Relaxed point defects in NaCaScSe3 (C2/m)

Each is one defect in a periodic cell, named by the atoms that it adds and removes. Nearby atoms may have rearranged, and its site needn't be the most stable one. Unless it was free, the lattice is the bulk crystal's, which may come from another functional.

As in place of one Se atom (AsCa8Na8Sc8Se23, charge +1, atomic moments summing to 1.1 μB), relaxed in r2SCAN:
48
Lattice="-5.8074 -6.1399 6.6602 -5.8074 6.1399 6.6602 -8.1455 -6.1399 -6.6736" pbc="T T T"
Na -9.309 -6.142 -3.351
Ca -5.797 -4.257 -3.286
Se -8.174 -3.939 -1.573
Se -4.719 -2.209 -1.574
Se -11.495 -6.105 -1.544
Se -11.69 -2.183 -1.543
Se -11.71 -10.005 -1.429
Sc -10.271 -8.066 -0.083
Sc -10.451 -4.054 -0.012
Sc -6.974 -2.049 -0.012
Na -3.526 -0.031 -0.004
As -12.653 -8.436 1.292
Se -9.376 -6.098 1.53
Se -12.737 -3.963 1.528
Se -9.236 -2.171 1.531
Se -12.917 -0.027 1.531
Se -5.953 0.001 1.542
Se -5.754 -3.932 1.556
Se -2.291 -2.201 1.552
Ca -15.176 -8.137 3.345
Na -11.586 -6.109 3.318
Ca -15.108 -4.163 3.324
Ca -8.121 -4.138 3.328
Ca -11.577 -1.997 3.303
Ca -4.65 -1.96 3.35
Na -8.136 0.005 3.337
Ca -4.681 1.988 3.335
Se -6.895 -6.19 5.091
Se -13.82 -6.146 5.076
Se -10.484 -3.951 5.123
Se -13.916 -2.184 5.062
Se -10.318 -0.018 5.131
Se -7.04 2.199 5.11
Se -6.997 -2.202 5.194
Na -16.27 -6.129 6.641
Sc -12.761 -4.099 6.648
Na -5.835 0.085 6.609
Sc -5.966 -4.26 6.653
Sc -9.316 -2.065 6.68
Na -12.746 0.027 6.659
Sc -9.296 2.053 6.668
Sc -5.821 4.058 6.673
Se -8.127 -3.979 8.227
Se -15.099 -3.918 8.171
Se -11.59 -2.188 8.194
Se -8.238 -0.012 8.225
Ca -13.965 -1.992 9.969
Na -10.468 0.006 10.002

As in place of one Se atom (AsCa8Na8Sc8Se23, charge +3), loosely relaxed in r2SCAN:
48
Lattice="-5.8074 -6.1399 6.6602 -5.8074 6.1399 6.6602 -8.1455 -6.1399 -6.6736" pbc="T T T"
Na -9.353 -6.111 -3.409
Ca -5.939 -4.376 -3.112
Se -11.522 -6.027 -1.589
Se -4.777 -2.22 -1.577
Se -8.249 -3.912 -1.542
Se -11.768 -2.15 -1.521
Se -11.78 -10.01 -1.407
Sc -10.011 -7.661 -0.278
Sc -10.496 -3.966 0.015
Sc -6.981 -2.039 -0.007
Na -3.549 -0.061 0.036
Na -10.491 -0.029 0.004
As -11.944 -8.996 0.784
Se -12.736 -3.998 1.544
Se -9.221 -2.137 1.543
Se -12.96 -0.093 1.539
Se -6.021 0.056 1.541
Se -9.361 -6.003 1.565
Se -5.747 -3.908 1.577
Se -2.321 -2.21 1.585
Ca -15.053 -4.149 3.305
Ca -8.048 -4.087 3.344
Ca -11.512 -2.003 3.262
Ca -4.684 -1.897 3.332
Ca -4.736 2.024 3.329
Na -11.535 -6.037 3.41
Na -8.095 -0.099 3.447
Ca -15.299 -8.073 3.465
Se -13.788 -2.18 4.995
Se -6.949 -6.238 5.083
Se -13.83 -6.112 5.092
Se -10.39 -3.952 5.12
Se -7.09 2.178 5.1
Se -10.296 -0.045 5.167
Se -6.926 -2.23 5.308
Sc -12.577 -4.112 6.502
Na -5.846 0.088 6.639
Sc -6.06 -4.426 6.671
Sc -9.27 -2.029 6.727
Na -12.691 0.063 6.707
Sc -9.311 2.063 6.686
Sc -5.875 4.005 6.7
Se -15.561 -3.751 8.153
Se -11.668 -2.226 8.169
Se -8.096 -3.936 8.286
Se -8.257 0.01 8.28
Na -10.576 -0.086 9.918
Ca -14.055 -1.997 9.985

As in place of one Se atom (AsCa8Na8Sc8Se23, atomic moments summing to 0.5 μB), relaxed in r2SCAN:
48
Lattice="-5.8074 -6.1399 6.6602 -5.8074 6.1399 6.6602 -8.1455 -6.1399 -6.6736" pbc="T T T"
Na -9.303 -6.157 -3.334
Ca -5.81 -4.229 -3.317
Se -8.178 -3.956 -1.56
Se -11.67 -2.211 -1.551
Se -4.707 -2.211 -1.572
Se -11.514 -6.151 -1.547
Sc -13.928 -10.302 -0.01
Sc -10.453 -8.204 -0.037
Sc -10.449 -4.098 -0.005
Sc -6.97 -2.059 -0.012
Na -10.454 -0.014 -0.021
Na -3.487 -0.02 -0.014
As -12.737 -8.317 1.481
Se -9.389 -6.134 1.528
Se -12.734 -3.953 1.526
Se -5.761 -3.956 1.533
Se -9.236 -2.2 1.54
Se -2.277 -2.206 1.53
Se -12.893 -0.032 1.543
Se -5.928 -0.014 1.537
Ca -15.121 -8.131 3.314
Na -11.626 -6.134 3.292
Ca -15.103 -4.175 3.315
Ca -8.111 -4.169 3.336
Ca -11.601 -2.005 3.322
Ca -4.634 -1.996 3.325
Na -8.12 -0.013 3.333
Ca -4.646 1.967 3.323
Se -6.851 -6.177 5.102
Se -13.818 -6.148 5.112
Se -17.465 -3.98 5.079
Se -10.481 -3.963 5.115
Se -13.956 -2.211 5.087
Se -10.323 -0.025 5.115
Se -7.026 2.193 5.1
Se -6.962 -2.199 5.176
Sc -12.785 -4.1 6.646
Na -12.772 -0.012 6.641
Na -5.822 0.073 6.641
Sc -9.29 -2.085 6.675
Sc -9.294 2.036 6.654
Sc -5.803 4.073 6.651
Se -15.082 -3.96 8.198
Se -8.094 -3.981 8.207
Se -11.574 -2.203 8.193
Se -8.247 -0.012 8.194
Ca -13.952 -1.985 9.97
Na -10.443 -0.013 9.989

As in place of one Se atom (AsCa8Na8Sc8Se23, charge +2, atomic moments summing to 0.5 μB), relaxed in r2SCAN:
48
Lattice="-5.8074 -6.1399 6.6602 -5.8074 6.1399 6.6602 -8.1455 -6.1399 -6.6736" pbc="T T T"
Na -9.295 -6.154 -3.352
Ca -5.771 -4.279 -3.321
Se -8.161 -3.933 -1.611
Se -4.721 -2.229 -1.597
Se -11.466 -6.113 -1.548
Se -11.72 -2.17 -1.535
Se -11.808 -9.899 -1.198
Sc -10.065 -7.962 -0.096
Sc -10.437 -4.051 -0.039
Sc -13.975 -2.117 0.017
Sc -6.956 -2.069 -0.024
Na -3.543 -0.067 -0.004
Na -10.452 -0.01 0.014
As -12.475 -8.715 0.815
Se -9.345 -6.079 1.549
Se -12.699 -4.003 1.516
Se -9.218 -2.185 1.505
Se -12.938 -0.054 1.524
Se -5.944 -0.012 1.535
Se -5.74 -3.94 1.571
Se -2.294 -2.228 1.582
Ca -14.988 -4.182 3.257
Ca -8.103 -4.131 3.325
Ca -11.529 -2.007 3.274
Ca -4.674 -1.939 3.348
Na -8.124 -0.01 3.325
Ca -15.267 -8.118 3.412
Na -11.503 -6.057 3.403
Ca -4.713 1.972 3.357
Se -13.851 -2.2 5.007
Se -13.82 -6.164 5.052
Se -6.925 -6.247 5.063
Se -10.46 -3.96 5.126
Se -10.306 -0.023 5.116
Se -7.045 2.169 5.133
Se -7.021 -2.227 5.199
Sc -12.737 -4.123 6.641
Na -12.71 0.041 6.646
Na -5.834 0.05 6.601
Sc -6.156 -4.379 6.677
Sc -9.323 -2.056 6.673
Sc -9.303 2.045 6.672
Se -15.055 -3.927 8.139
Se -11.592 -2.209 8.183
Se -8.16 -3.972 8.28
Se -8.233 -0.006 8.254
Na -10.544 -0.086 9.913
Ca -13.965 -2.038 9.965

As in place of one Se atom (AsCa16Na16Sc16Se47, charge -1), relaxed in r2SCAN:
96
Lattice="-13.9529 0 -0.0135 4.6384 0 -13.327 -6.9764 -12.2797 -0.0067" pbc="T T T"
Sc -2.293 -10.328 -13.27
Sc -9.27 -1.951 -13.276
Na -5.833 0 -13.333
Se -11.58 -10.073 -11.807
Se -4.64 -10.076 -11.789
Se -8.106 -8.332 -11.8
Se -1.116 -8.315 -11.789
Se -11.753 -6.142 -11.798
Se -4.777 -6.138 -11.791
Se -8.093 -3.963 -11.796
Se -1.13 -3.947 -11.792
Se -4.602 -2.206 -11.8
Se 2.338 -2.201 -11.782
As -8.269 0.001 -11.798
Se -1.296 0.001 -11.79
Na -3.489 -12.266 -10.01
Ca -13.979 -10.331 -10.041
Ca -6.984 -10.302 -10.007
Ca -10.474 -8.113 -10.009
Ca -3.489 -8.116 -10.015
Na -6.99 -6.137 -10.019
Na -0.013 -6.14 -10.012
Ca -10.466 -4.161 -10.022
Ca -3.499 -4.166 -10.002
Ca -0.007 -1.976 -10.001
Ca -7.003 -1.947 -10.035
Na -3.513 0 -10.02
Se -16.336 -10.072 -8.208
Se -9.356 -10.086 -8.217
Se -12.847 -8.343 -8.225
Se -5.868 -8.328 -8.211
Se -9.19 -6.137 -8.22
Se -2.213 -6.14 -8.213
Se -12.844 -3.951 -8.218
Se -5.871 -3.935 -8.219
Se -9.361 -2.205 -8.203
Se -2.379 -2.194 -8.211
Se -5.692 0 -8.204
Se 1.281 0.001 -8.203
Sc -11.637 -10.233 -6.684
Sc -4.653 -10.218 -6.667
Sc -15.118 -8.19 -6.682
Sc -8.148 -8.19 -6.676
Na -11.634 -6.149 -6.678
Na -4.658 -6.13 -6.671
Sc -8.142 -4.087 -6.675
Sc -1.171 -4.088 -6.669
Sc -11.629 -2.061 -6.673
Sc -4.66 -2.046 -6.677
Na -8.144 0 -6.679
Na -1.168 0 -6.666
Se -13.91 -10.085 -5.14
Se -6.936 -10.08 -5.135
Se -10.423 -8.34 -5.138
Se -3.445 -8.324 -5.127
Se -14.078 -6.136 -5.138
Se -7.101 -6.143 -5.131
Se -10.421 -3.955 -5.133
Se -3.446 -3.94 -5.132
Se -6.933 -2.193 -5.133
Se 0.041 -2.199 -5.128
Se -10.586 0.001 -5.133
Se -3.612 0.001 -5.13
Na -12.789 -12.277 -3.351
Ca -16.28 -10.298 -3.347
Ca -9.299 -10.306 -3.334
Ca -12.791 -8.111 -3.35
Ca -5.825 -8.114 -3.324
Na -9.297 -6.155 -3.329
Na -16.274 -6.124 -3.336
Ca -12.802 -4.165 -3.332
Ca -5.815 -4.167 -3.343
Ca -9.304 -1.98 -3.341
Ca -2.323 -1.973 -3.328
Na -12.781 0.001 -3.33
Se -18.631 -10.077 -1.576
Se -11.674 -10.083 -1.561
Se -15.155 -8.326 -1.564
Se -11.513 -6.142 -1.562
Se -4.536 -6.136 -1.555
Se -8.179 -3.953 -1.557
Se -15.164 -3.939 -1.556
Se -11.655 -2.203 -1.569
Se -4.697 -2.195 -1.555
Se -8.017 0 -1.557
Se -1.054 0 -1.569
Se -8.187 -8.34 -1.549
Sc -13.952 -10.217 -0.017
Sc -17.451 -8.192 -0.023
Sc -10.438 -8.196 -0.021
Na -6.976 -6.152 -0.009
Na -13.952 -6.127 -0.016
Sc -10.474 -4.086 -0.015
Sc -3.461 -4.082 -0.013
Sc -6.975 -2.061 -0.01
Na -3.483 0.001 -0.007
